Relaxed structures from a DFT study of S on N's site in Si3N4 (P63/m)

They can include metastable forms and reference structures, such as a clean host or a free molecule. Learned potentials proposed many of the starting structures, and made any amorphous part.

A periodic cell (N95SSi72, charge +1), relaxed in HSE06:
168
Lattice="0 -13.1593 0 11.3963 -6.5797 0 -3.7988 6.5797 11.6104" pbc="T T T"
N 8.615 -15.325 0.72
Si 5.386 -14.693 0.716
Si 10.021 -14.318 0.709
N 5.161 -12.978 0.706
N 1.365 -11.194 0.72
N 8.985 -11.181 0.734
Si -0.21 -10.48 0.709
Si 7.389 -10.501 0.724
N -0.001 -8.773 0.698
N 4.817 -8.771 0.734
N 7.596 -8.773 0.743
Si 1.582 -8.1 0.709
Si 9.197 -8.088 0.724
Si 6.204 -7.729 0.724
N 1.412 -6.379 0.72
N 8.987 -6.367 0.733
N 5.173 -4.561 0.706
Si 3.575 -3.899 0.716
N 1.06 -2.2 0.706
N 3.798 -2.193 0.727
Si 2.432 -1.147 0.716
N 6.577 -11.111 2.149
N 10.131 -8.487 2.149
N 6.082 -6.721 2.149
N 10.379 -17.535 2.163
Si 7.813 -15.807 2.174
N 6.225 -15.12 2.175
N 2.383 -13.367 2.175
N 10.013 -13.381 2.163
Si 5.12 -12.053 2.157
Si 9.842 -11.67 2.156
Si 2.184 -11.648 2.174
N 3.778 -10.977 2.177
Si 3.965 -9.269 2.156
N 2.397 -8.562 2.163
Si 1.396 -5.443 2.173
Si 8.983 -5.38 2.156
Si 5.994 -4.989 2.157
N 0.018 -4.398 2.177
N 2.785 -4.411 2.175
N 7.597 -4.364 2.177
Si 0.279 -2.698 2.157
N 8.614 -15.312 3.627
Si 5.386 -14.691 3.629
Si 10.026 -14.312 3.627
N 5.172 -12.971 3.628
N 9.002 -11.299 3.628
N 1.354 -11.202 3.627
Si 7.371 -10.857 3.628
Si -0.217 -10.479 3.627
N -0.001 -8.773 3.626
S 7.596 -8.773 3.628
N 4.706 -8.726 3.628
Si 1.584 -8.107 3.627
Si 9.514 -7.926 3.628
Si 5.904 -7.535 3.628
N 1.425 -6.384 3.627
N 9.081 -6.293 3.628
N 5.173 -4.574 3.628
Si 3.576 -3.9 3.629
N 1.048 -2.194 3.628
N 3.798 -2.193 3.629
Si 2.431 -1.148 3.629
Si 5.12 -12.053 5.099
Si 2.184 -11.648 5.081
N 6.577 -11.111 5.108
N 3.779 -10.977 5.079
Si 3.965 -9.269 5.1
N 2.398 -8.562 5.091
N -1.383 -6.801 5.091
N 6.081 -6.721 5.108
Si 1.396 -5.443 5.081
Si 8.982 -5.38 5.1
Si -1.554 -5.09 5.1
Si 5.994 -4.989 5.099
N 0.018 -4.397 5.079
N 2.785 -4.411 5.083
N 7.596 -4.364 5.079
Si 0.279 -2.697 5.099
Si 7.813 -2.648 5.081
N 6.224 -1.961 5.083
N -1.265 -1.907 5.108
N 2.384 -0.208 5.083
N -1.017 2.203 5.09
N 8.614 -15.325 6.534
N 1.366 -11.195 6.534
N 8.985 -11.179 6.523
Si -0.21 -10.48 6.544
Si 7.389 -10.501 6.532
N 4.818 -8.772 6.523
N 7.596 -8.773 6.513
Si 1.582 -8.1 6.544
Si 9.197 -8.088 6.532
Si -1.375 -7.738 6.544
Si 6.203 -7.729 6.532
N 1.413 -6.378 6.534
N 8.986 -6.367 6.523
Si 3.575 -3.898 6.542
N 3.798 -2.193 6.533
Si 5.386 -1.534 6.542
Si 2.433 -1.148 6.542
N 5.161 -12.979 6.551
N -0.001 -8.773 6.554
N 5.172 -4.561 6.551
N 1.06 -2.2 6.551
Si 5.169 -12.014 7.989
N 3.797 -10.968 7.983
N 6.578 -10.997 7.975
Si 4.01 -9.256 7.986
N 2.43 -8.551 7.984
N -1.409 -6.779 7.984
N 6.18 -6.779 7.975
Si 1.378 -5.429 7.984
Si -1.588 -5.057 7.986
Si 6.003 -5.05 7.989
N 0.001 -4.386 7.983
N 2.778 -4.41 7.99
N 7.595 -4.385 7.983
Si 0.221 -2.675 7.989
Si 7.81 -2.671 7.984
N -1.364 -1.963 7.975
N 6.227 -1.969 7.99
N 2.389 -0.202 7.99
Si -2.426 1.154 7.986
Si 2.205 1.52 7.984
N -1.024 2.17 7.984
Si 7.381 -10.487 9.427
N -0.001 -8.773 9.438
N 4.823 -8.755 9.43
N 7.596 -8.773 9.418
Si 1.59 -8.102 9.433
Si -1.378 -7.73 9.433
Si 6.219 -7.729 9.427
N 1.404 -6.379 9.43
N -2.429 -4.604 9.43
N 5.169 -4.605 9.439
Si 3.583 -3.908 9.439
N 1.023 -2.175 9.44
N 3.798 -2.193 9.444
Si -2.208 -1.522 9.427
Si 5.39 -1.522 9.439
Si 2.42 -1.15 9.439
N -2.398 0.2 9.43
N 5.201 0.201 9.439
N 1.37 1.972 9.43
Si -0.215 2.673 9.433
N -2.777 4.407 9.43
Si 5.172 -12.005 10.881
N 3.797 -10.964 10.883
N 6.574 -10.988 10.878
Si 4.012 -9.25 10.88
N 2.431 -8.547 10.88
N -1.412 -6.78 10.88
N 6.189 -6.78 10.878
Si 1.37 -5.434 10.878
Si -1.594 -5.059 10.88
Si 6.01 -5.058 10.881
N -0.003 -4.388 10.883
N 2.779 -4.416 10.891
N 7.598 -4.387 10.883
Si 0.211 -2.677 10.881
Si 7.818 -2.675 10.878
N -1.371 -1.971 10.878
N 6.232 -1.964 10.891
N 2.382 -0.199 10.891
Si -2.421 1.15 10.88
Si 2.205 1.53 10.878
N -1.022 2.167 10.88

A periodic cell (N95SSi72, charge -1), relaxed in HSE06:
168
Lattice="0 -13.1593 0 11.3963 -6.5797 0 -3.7988 6.5797 11.6104" pbc="T T T"
N 8.617 -15.325 0.71
Si 5.391 -14.694 0.714
Si 10.019 -14.312 0.701
N 5.176 -12.979 0.704
N 1.361 -11.202 0.72
N 8.977 -11.175 0.726
Si -0.212 -10.477 0.712
Si 7.376 -10.483 0.732
N -0.004 -8.769 0.692
N 4.807 -8.8 0.745
N 7.573 -8.759 0.725
Si 1.585 -8.106 0.716
Si 9.174 -8.1 0.736
N 1.415 -6.381 0.722
N 9.002 -6.371 0.735
N 5.196 -4.492 0.696
Si 3.584 -3.891 0.721
N 1.044 -2.196 0.711
N 3.793 -2.182 0.724
Si 2.42 -1.151 0.721
Si 6.163 -7.705 0.812
Si 6.017 -4.989 2.15
N 10.387 -17.53 2.165
Si 7.823 -15.814 2.171
N 6.239 -15.112 2.168
N 2.362 -13.382 2.18
N 10.001 -13.375 2.155
Si 5.154 -12.056 2.167
Si 2.183 -11.664 2.176
Si 9.827 -11.657 2.162
N 6.591 -11.1 2.156
N 3.777 -11.023 2.162
Si 3.974 -9.316 2.182
N 2.389 -8.597 2.156
N 10.095 -8.515 2.154
N 5.951 -6.686 2.166
Si 1.395 -5.44 2.179
Si 9 -5.401 2.173
N 0.015 -4.396 2.167
N 2.789 -4.407 2.174
N 7.625 -4.369 2.164
Si 0.248 -2.691 2.165
N 8.624 -15.313 3.625
Si 5.387 -14.711 3.628
Si 10.038 -14.306 3.623
N 5.178 -12.989 3.628
N 8.997 -11.271 3.626
N 1.356 -11.213 3.63
Si 7.387 -10.67 3.627
Si -0.208 -10.473 3.628
N 0.011 -8.767 3.626
N 4.725 -8.833 3.627
S 7.414 -8.618 3.628
Si 1.612 -8.096 3.626
Si 9.361 -8.016 3.63
Si 4.793 -7.007 3.628
N 1.345 -6.382 3.627
N 9.13 -6.31 3.629
N 5.261 -4.436 3.628
Si 3.605 -3.926 3.629
N 1.032 -2.2 3.632
N 3.791 -2.202 3.629
Si 2.42 -1.167 3.634
Si 5.154 -12.057 5.089
Si 2.184 -11.665 5.084
N 6.591 -11.1 5.098
N 3.778 -11.023 5.093
Si 3.975 -9.317 5.072
N 2.389 -8.597 5.095
N -1.396 -6.795 5.091
N 5.951 -6.685 5.089
Si 1.396 -5.44 5.074
Si 9 -5.401 5.086
Si -1.569 -5.076 5.09
Si 6.017 -4.989 5.106
N 0.015 -4.396 5.091
N 2.789 -4.406 5.084
N 7.625 -4.369 5.092
Si 0.248 -2.69 5.099
Si 7.822 -2.655 5.08
N 6.238 -1.953 5.088
N -1.302 -1.935 5.106
N 2.362 -0.224 5.087
N -1.01 2.209 5.092
Si 6.163 -7.705 6.443
N 8.615 -15.324 6.54
N 1.361 -11.205 6.539
N 8.976 -11.173 6.527
Si -0.21 -10.479 6.543
Si 7.374 -10.482 6.522
N 4.808 -8.801 6.509
N 7.573 -8.759 6.531
Si 1.587 -8.105 6.535
Si 9.174 -8.1 6.525
Si -1.378 -7.733 6.541
N 1.415 -6.38 6.53
N 9.002 -6.371 6.525
Si 3.584 -3.89 6.538
N 3.793 -2.183 6.536
Si 5.389 -1.536 6.542
N 5.177 -12.98 6.551
N -0.004 -8.769 6.56
N 5.196 -4.492 6.56
N 1.043 -2.196 6.554
Si 2.42 -1.151 6.55
N 6.158 -6.78 7.948
Si 5.17 -12.016 7.987
N 3.793 -10.974 7.987
N 6.575 -10.997 7.977
Si 4.013 -9.261 7.969
N 2.427 -8.554 7.982
N -1.413 -6.777 7.987
Si 1.379 -5.428 7.978
Si -1.595 -5.052 7.982
Si 5.999 -5.052 7.979
N -0.002 -4.388 7.986
N 2.78 -4.409 7.985
N 7.597 -4.388 7.991
Si 0.211 -2.674 7.993
Si 7.808 -2.674 7.986
N -1.375 -1.969 7.977
N 6.23 -1.963 7.996
N 2.38 -0.207 8.003
Si -2.425 1.151 7.982
Si 2.204 1.515 7.988
N -1.025 2.173 7.987
Si 7.375 -10.483 9.425
N -0.002 -8.772 9.439
N 4.82 -8.759 9.42
N 7.591 -8.769 9.421
Si 1.592 -8.101 9.429
Si -1.381 -7.731 9.435
Si 6.212 -7.724 9.399
N 1.403 -6.378 9.426
N -2.434 -4.604 9.431
N 5.169 -4.602 9.437
Si 3.582 -3.906 9.438
N 1.016 -2.178 9.445
N 3.793 -2.191 9.44
Si -2.212 -1.524 9.428
Si 5.385 -1.522 9.443
N -2.394 0.201 9.432
N 5.2 0.2 9.442
N 1.369 1.972 9.432
Si -0.214 2.672 9.436
N -2.781 4.406 9.435
Si 2.411 -1.148 9.466
Si 5.172 -12.008 10.888
N 3.798 -10.967 10.876
N 6.573 -10.986 10.878
Si 4.013 -9.254 10.871
N 2.435 -8.542 10.872
N -1.419 -6.782 10.882
N 6.184 -6.779 10.863
Si 1.372 -5.434 10.88
Si -1.597 -5.059 10.881
Si 6.003 -5.056 10.881
N -0.007 -4.394 10.877
N 2.777 -4.416 10.887
N 7.597 -4.389 10.882
Si 0.211 -2.68 10.896
Si 7.808 -2.675 10.884
N -1.375 -1.976 10.877
N 6.222 -1.969 10.894
N 2.359 -0.202 10.917
Si -2.421 1.149 10.884
Si 2.201 1.526 10.888
N -1.02 2.169 10.885

A periodic cell (N95SSi72, charge -3), relaxed in HSE06:
168
Lattice="0 -13.1593 0 11.3963 -6.5797 0 -3.7988 6.5797 11.6104" pbc="T T T"
N 8.67 -15.401 0.734
Si 5.366 -14.642 0.718
Si 10.044 -14.322 0.719
N 1.437 -11.18 0.71
Si -0.169 -10.52 0.722
N 4.792 -8.697 0.739
Si 9.138 -8.158 0.73
Si 1.598 -8.103 0.726
Si 6.211 -7.717 0.726
N 1.405 -6.382 0.73
N 8.981 -6.404 0.73
N 5.153 -4.629 0.721
Si 3.565 -3.915 0.698
N 0.998 -2.18 0.715
N 3.776 -2.206 0.733
Si 2.41 -1.154 0.715
N 5.148 -12.953 0.755
N 8.971 -11.01 0.807
Si 7.218 -10.558 0.797
N 0.02 -8.805 0.751
N 7.537 -8.792 0.754
N 10.406 -17.608 2.173
Si 7.813 -15.837 2.165
N 6.225 -15.145 2.172
N 2.364 -13.365 2.178
N 9.981 -13.348 2.171
Si 5.174 -12.022 2.173
Si 2.227 -11.637 2.172
Si 9.789 -11.598 2.175
N 3.802 -10.956 2.211
Si 4.015 -9.25 2.181
N 2.429 -8.545 2.186
N 10.023 -8.534 2.189
N 6.196 -6.777 2.19
Si 1.371 -5.433 2.171
Si 8.98 -5.444 2.165
Si 6.009 -5.057 2.164
N 0.006 -4.384 2.201
N 2.778 -4.421 2.157
N 7.605 -4.395 2.176
Si 0.205 -2.67 2.171
N 6.557 -11.002 2.349
N 8.62 -15.334 3.625
Si 5.392 -14.676 3.618
Si 10.013 -14.299 3.618
N 1.38 -11.183 3.628
Si -0.207 -10.492 3.622
N -0.008 -8.774 3.629
N 4.814 -8.735 3.64
Si 1.587 -8.103 3.629
Si 9.191 -8.101 3.635
Si 6.226 -7.732 3.634
N 1.401 -6.383 3.624
N 9.006 -6.377 3.63
N 5.18 -4.607 3.614
Si 3.592 -3.91 3.587
N 1.017 -2.17 3.628
N 3.8 -2.197 3.613
Si 2.422 -1.153 3.621
N 5.181 -12.965 3.658
N 8.99 -11.178 3.671
Si 7.4 -10.491 3.707
N 7.604 -8.77 3.669
N 2.789 -4.416 5.019
Si 5.182 -12.009 5.094
Si 2.216 -11.636 5.076
N 3.805 -10.961 5.092
Si 4.012 -9.247 5.087
N 2.423 -8.555 5.082
N -1.411 -6.785 5.084
N 6.196 -6.782 5.086
Si 1.387 -5.434 5.076
Si 8.979 -5.429 5.075
Si -1.575 -5.058 5.102
Si 6.017 -5.058 5.065
N 0.014 -4.385 5.089
N 7.608 -4.385 5.063
Si 0.219 -2.672 5.081
Si 7.812 -2.67 5.076
N -1.367 -1.968 5.087
N 6.232 -1.966 5.074
N 2.389 -0.2 5.073
N -1.013 2.167 5.075
N 6.586 -10.992 5.15
N 8.615 -15.334 6.53
N 5.2 -12.956 6.543
N 1.373 -11.189 6.524
Si -0.212 -10.49 6.53
N -0.003 -8.779 6.528
N 4.817 -8.747 6.539
Si 1.59 -8.101 6.541
Si 9.188 -8.103 6.537
Si -1.379 -7.734 6.537
N 1.384 -6.39 6.51
N 9.002 -6.379 6.522
N 5.191 -4.598 6.496
Si 3.601 -3.909 6.46
N 1.019 -2.158 6.527
N 3.804 -2.189 6.492
Si 5.392 -1.517 6.526
Si 2.427 -1.15 6.527
N 8.986 -11.182 6.554
Si 7.397 -10.494 6.582
N 7.594 -8.773 6.555
Si 6.216 -7.72 6.55
N 2.76 -4.424 7.817
Si 5.18 -12.024 8.006
N 3.803 -10.973 7.98
N 6.607 -11.03 8.022
Si 4.012 -9.256 7.997
N 2.422 -8.57 7.987
N -1.433 -6.789 7.983
N 6.184 -6.767 7.997
Si 1.378 -5.444 7.994
Si -1.567 -5.059 8.004
Si 5.99 -5.019 7.992
N 0.007 -4.377 7.964
N 7.603 -4.384 7.957
Si 0.22 -2.672 7.985
Si 7.801 -2.67 7.989
N -1.366 -1.963 7.978
N 6.224 -1.953 7.973
N 2.394 -0.194 7.969
Si -2.429 1.148 7.978
Si 2.207 1.524 7.98
N -1.021 2.16 7.97
N -0.024 -8.787 9.417
N 4.87 -8.82 9.428
N 7.619 -8.805 9.424
Si 1.566 -8.064 9.442
Si -1.389 -7.734 9.445
Si 6.246 -7.743 9.448
N 1.351 -6.375 9.412
N 5.173 -4.429 9.36
Si 3.419 -3.977 9.368
N 3.739 -2.211 9.405
N 0.994 -2.118 9.427
Si 5.339 -1.577 9.433
Si -2.2 -1.524 9.437
Si 2.412 -1.136 9.433
N -2.393 0.199 9.419
N 5.179 0.175 9.442
N 1.352 1.951 9.424
Si -0.235 2.664 9.436
N -2.801 4.399 9.444
Si 7.43 -10.521 9.465
N -2.36 -4.601 9.465
Si 5.171 -12.025 10.891
N 3.809 -10.955 10.884
N 6.61 -11.041 10.898
Si 3.995 -9.207 10.886
N 2.324 -8.694 10.885
N -1.417 -6.784 10.886
N 6.428 -6.81 10.888
S 3.831 -6.372 10.888
Si 1.946 -5.225 10.889
Si 5.74 -5.138 10.888
Si -1.419 -5.045 10.892
N 0.161 -4.367 10.891
N 7.485 -4.413 10.885
Si 0.23 -2.678 10.888
Si 7.754 -2.718 10.885
N -1.365 -1.968 10.887
N 6.194 -1.958 10.887
N 2.393 -0.183 10.884
Si -2.53 1.15 10.88
Si 2.215 1.546 10.879
N -1.071 2.159 10.873

A periodic cell (N95SSi72, charge +1), relaxed in DD-r2SCAN (24.8% exact exchange):
168
Lattice="0 -13.1054 0 11.3496 -6.5527 0 -3.7832 6.5527 11.5686" pbc="T T T"
N 8.578 -15.264 0.718
Si 5.363 -14.63 0.714
Si 9.979 -14.261 0.708
N 5.14 -12.922 0.705
N 1.362 -11.149 0.718
N 8.951 -11.136 0.732
Si 7.362 -10.459 0.722
Si -0.206 -10.438 0.708
N -0.001 -8.737 0.697
N 4.796 -8.737 0.732
N 7.566 -8.737 0.74
Si 1.575 -8.065 0.708
Si 9.159 -8.053 0.722
Si 6.177 -7.7 0.722
N 1.407 -6.351 0.718
N 8.951 -6.338 0.732
N 5.154 -4.544 0.705
Si 3.564 -3.883 0.714
N 1.053 -2.193 0.705
N 3.783 -2.184 0.726
Si 2.42 -1.145 0.714
Si 9.803 -11.624 2.149
N 6.553 -11.065 2.142
Si 3.946 -9.231 2.149
N 10.088 -8.451 2.142
N 6.057 -6.696 2.142
Si 8.947 -5.355 2.149
N 10.338 -17.462 2.156
Si 7.779 -15.741 2.167
N 6.198 -15.056 2.168
N 2.373 -13.315 2.168
N 9.973 -13.328 2.157
Si 5.101 -12.001 2.151
Si 2.176 -11.603 2.167
N 3.763 -10.932 2.17
N 2.386 -8.526 2.156
Si 1.393 -5.419 2.167
Si 5.971 -4.971 2.151
N 0.019 -4.38 2.17
N 2.777 -4.393 2.168
N 7.566 -4.346 2.17
Si 0.275 -2.686 2.151
N 8.577 -15.25 3.615
Si 5.363 -14.628 3.616
Si 9.984 -14.256 3.615
N 5.15 -12.915 3.616
N 8.968 -11.254 3.616
N 1.351 -11.158 3.615
Si 7.344 -10.814 3.616
Si -0.214 -10.436 3.615
N -0.001 -8.737 3.615
N 4.685 -8.693 3.616
S 7.566 -8.737 3.616
Si 1.577 -8.072 3.615
Si 9.475 -7.891 3.616
Si 5.878 -7.507 3.616
N 1.42 -6.356 3.615
N 9.044 -6.265 3.616
N 5.156 -4.556 3.616
Si 3.565 -3.884 3.616
N 1.042 -2.188 3.616
N 3.783 -2.184 3.617
Si 2.419 -1.146 3.617
Si 5.102 -12.001 5.082
Si 2.176 -11.603 5.064
N 6.553 -11.065 5.09
N 3.763 -10.933 5.062
Si 3.947 -9.231 5.083
N 2.386 -8.526 5.073
N -1.377 -6.775 5.073
N 6.056 -6.696 5.09
Si 1.393 -5.419 5.064
Si 8.947 -5.356 5.083
Si -1.546 -5.071 5.083
Si 5.971 -4.971 5.082
N 0.019 -4.379 5.062
N 2.777 -4.392 5.065
N 7.566 -4.346 5.062
Si 0.275 -2.686 5.082
Si 7.778 -2.636 5.064
N 6.197 -1.951 5.065
N -1.262 -1.898 5.09
N 2.374 -0.21 5.065
N -1.011 2.196 5.073
N 8.577 -15.263 6.512
N 5.14 -12.922 6.528
N 1.362 -11.15 6.512
N 8.951 -11.135 6.5
Si 7.362 -10.459 6.51
Si -0.206 -10.438 6.521
N -0.001 -8.737 6.531
N 4.797 -8.737 6.5
N 7.566 -8.737 6.491
Si 1.575 -8.065 6.521
Si 9.159 -8.053 6.51
Si -1.371 -7.708 6.521
Si 6.176 -7.7 6.51
N 1.408 -6.35 6.512
N 8.95 -6.339 6.5
N 5.154 -4.544 6.528
Si 3.564 -3.883 6.52
N 1.054 -2.192 6.528
N 3.783 -2.184 6.51
Si 5.363 -1.524 6.52
Si 2.421 -1.146 6.52
N 6.553 -10.951 7.948
N 6.155 -6.753 7.948
N -1.36 -1.954 7.948
Si 5.149 -11.963 7.961
N 3.781 -10.923 7.955
Si 3.992 -9.218 7.959
N 2.418 -8.515 7.957
N -1.402 -6.754 7.957
Si 1.375 -5.405 7.956
Si -1.58 -5.039 7.959
Si 5.98 -5.031 7.961
N 0.001 -4.369 7.955
N 2.769 -4.39 7.962
N 7.565 -4.367 7.955
Si 0.218 -2.664 7.961
Si 7.775 -2.659 7.956
N 6.2 -1.959 7.962
N 2.379 -0.204 7.962
Si -2.414 1.152 7.959
Si 2.197 1.511 7.956
N -1.017 2.163 7.957
Si 7.354 -10.445 9.395
N -0.001 -8.737 9.405
N 4.801 -8.72 9.397
N 7.566 -8.737 9.385
Si 1.583 -8.066 9.4
Si -1.374 -7.701 9.4
Si 6.192 -7.7 9.395
N 1.399 -6.35 9.397
N -2.416 -4.587 9.397
N 5.151 -4.587 9.406
Si 3.572 -3.892 9.405
N 1.017 -2.168 9.407
N 3.783 -2.184 9.411
Si -2.199 -1.514 9.395
Si 5.367 -1.513 9.405
Si 2.409 -1.148 9.405
N -2.387 0.201 9.397
N 5.18 0.202 9.406
N 1.367 1.963 9.397
Si -0.211 2.661 9.4
N -2.767 4.387 9.397
Si 5.153 -11.953 10.843
N 3.782 -10.919 10.845
N 6.55 -10.942 10.84
Si 3.993 -9.212 10.842
N 2.419 -8.511 10.842
N -1.406 -6.755 10.842
N 6.165 -6.755 10.84
Si 1.366 -5.41 10.84
Si -1.586 -5.041 10.842
Si 5.987 -5.039 10.843
N -0.003 -4.37 10.845
N 7.568 -4.369 10.845
Si 0.208 -2.666 10.843
Si 7.784 -2.664 10.84
N -1.367 -1.962 10.84
Si -2.409 1.147 10.842
Si 2.197 1.521 10.84
N -1.015 2.16 10.842
N 2.77 -4.397 10.853
N 6.205 -1.955 10.853
N 2.373 -0.201 10.853

A periodic cell (N95SSi72, charge -1), relaxed in DD-r2SCAN (24.8% exact exchange):
168
Lattice="0 -13.1054 0 11.3496 -6.5527 0 -3.7832 6.5527 11.5686" pbc="T T T"
N 8.581 -15.261 0.707
Si 5.369 -14.629 0.712
Si 9.978 -14.254 0.698
N 5.157 -12.921 0.702
N 1.359 -11.156 0.718
N 8.945 -11.128 0.724
Si -0.206 -10.433 0.71
Si 7.351 -10.439 0.729
N 4.786 -8.762 0.743
N -0.002 -8.732 0.69
N 7.545 -8.722 0.722
Si 1.58 -8.069 0.715
Si 9.138 -8.061 0.733
N 1.412 -6.351 0.721
N 8.967 -6.34 0.733
N 5.178 -4.475 0.695
Si 3.574 -3.874 0.72
N 1.04 -2.187 0.708
N 3.78 -2.171 0.722
Si 2.41 -1.147 0.719
Si 6.139 -7.675 0.81
N 9.962 -13.321 2.147
N 6.568 -11.052 2.148
N 2.377 -8.562 2.15
N 10.055 -8.476 2.147
Si 5.996 -4.967 2.144
N 10.348 -17.456 2.157
Si 7.79 -15.745 2.163
N 6.213 -15.046 2.161
N 2.354 -13.328 2.173
Si 5.136 -12.002 2.159
Si 2.177 -11.617 2.168
Si 9.79 -11.61 2.155
N 3.763 -10.976 2.155
Si 3.956 -9.276 2.174
N 5.933 -6.658 2.159
Si 1.394 -5.415 2.173
Si 8.966 -5.374 2.165
N 0.017 -4.377 2.159
N 2.781 -4.383 2.167
N 7.596 -4.347 2.157
Si 0.247 -2.678 2.158
N 8.588 -15.248 3.613
Si 5.366 -14.644 3.615
Si 9.996 -14.247 3.61
N 5.158 -12.93 3.615
N 1.354 -11.167 3.617
N 8.965 -11.227 3.614
Si 7.362 -10.631 3.614
Si -0.204 -10.429 3.616
N 4.702 -8.796 3.614
N 0.011 -8.731 3.614
S 7.394 -8.588 3.616
Si 1.604 -8.06 3.614
Si 9.329 -7.976 3.618
Si 4.785 -6.983 3.615
N 1.341 -6.353 3.614
N 9.094 -6.279 3.617
N 5.243 -4.417 3.615
Si 3.595 -3.906 3.616
N 1.029 -2.191 3.619
N 3.778 -2.189 3.617
Si 2.41 -1.162 3.621
Si 5.136 -12.003 5.072
Si 2.177 -11.618 5.066
N 6.568 -11.052 5.08
N 3.764 -10.976 5.075
Si 3.957 -9.277 5.054
N 2.377 -8.562 5.077
N -1.387 -6.768 5.073
N 5.933 -6.657 5.071
Si 1.395 -5.414 5.055
Si 8.966 -5.374 5.068
Si -1.559 -5.056 5.072
Si 5.996 -4.967 5.087
N 0.017 -4.376 5.073
N 2.781 -4.383 5.065
N 7.596 -4.348 5.074
Si 0.248 -2.677 5.081
Si 7.789 -2.64 5.062
N -1.294 -1.923 5.089
N 6.212 -1.941 5.07
N 2.354 -0.224 5.07
N -1.002 2.203 5.074
Si 6.139 -7.674 6.42
N 8.58 -15.26 6.517
N 5.157 -12.922 6.528
N 1.36 -11.158 6.516
N 8.944 -11.127 6.504
Si -0.204 -10.434 6.52
Si 7.35 -10.438 6.499
N 4.788 -8.763 6.485
N -0.002 -8.732 6.537
N 7.545 -8.721 6.508
Si 1.581 -8.068 6.511
Si 9.139 -8.062 6.502
Si -1.371 -7.701 6.518
N 1.412 -6.35 6.507
N 8.966 -6.34 6.502
N 5.178 -4.475 6.536
Si 3.574 -3.873 6.514
N 1.039 -2.187 6.531
N 3.78 -2.172 6.513
Si 5.368 -1.524 6.519
Si 2.41 -1.147 6.528
N 6.553 -10.949 7.949
Si 3.995 -9.22 7.94
N 6.135 -6.752 7.919
Si 1.377 -5.402 7.949
N -1.369 -1.958 7.949
Si 5.152 -11.962 7.958
N 3.779 -10.927 7.959
N 2.417 -8.516 7.954
N -1.405 -6.75 7.959
Si -1.585 -5.032 7.954
Si 5.977 -5.032 7.95
N 0.001 -4.368 7.957
N 2.773 -4.388 7.956
N 7.568 -4.367 7.963
Si 0.21 -2.661 7.965
Si 7.775 -2.661 7.958
N 6.204 -1.952 7.968
N 2.373 -0.207 7.975
Si -2.412 1.15 7.954
Si 2.198 1.508 7.96
N -1.016 2.168 7.959
Si 7.35 -10.439 9.392
N 0 -8.734 9.405
N 4.8 -8.722 9.386
N 7.562 -8.731 9.387
Si 1.586 -8.063 9.395
Si -1.375 -7.699 9.401
Si 6.187 -7.693 9.365
N 1.4 -6.347 9.392
N -2.419 -4.585 9.398
N 5.152 -4.583 9.403
Si 3.572 -3.889 9.404
N 1.012 -2.169 9.412
N 3.779 -2.18 9.407
Si -2.202 -1.513 9.395
Si 5.364 -1.511 9.409
Si 2.402 -1.144 9.433
N -2.382 0.204 9.399
N 5.181 0.204 9.408
N 1.367 1.965 9.398
Si -0.209 2.663 9.403
N -2.769 4.389 9.401
Si 5.154 -11.955 10.85
N 3.785 -10.92 10.838
N 6.55 -10.938 10.839
Si 3.996 -9.213 10.833
N 2.424 -8.504 10.834
N -1.411 -6.755 10.843
N 6.161 -6.752 10.824
Si 1.37 -5.407 10.841
Si -1.587 -5.04 10.842
Si 5.982 -5.036 10.842
N -0.005 -4.374 10.838
N 2.77 -4.395 10.848
N 7.568 -4.369 10.844
Si 7.775 -2.662 10.845
N -1.37 -1.965 10.839
Si -2.406 1.149 10.846
N -1.012 2.164 10.846
Si 0.21 -2.666 10.857
N 6.197 -1.957 10.855
N 2.352 -0.202 10.879
Si 2.195 1.519 10.85
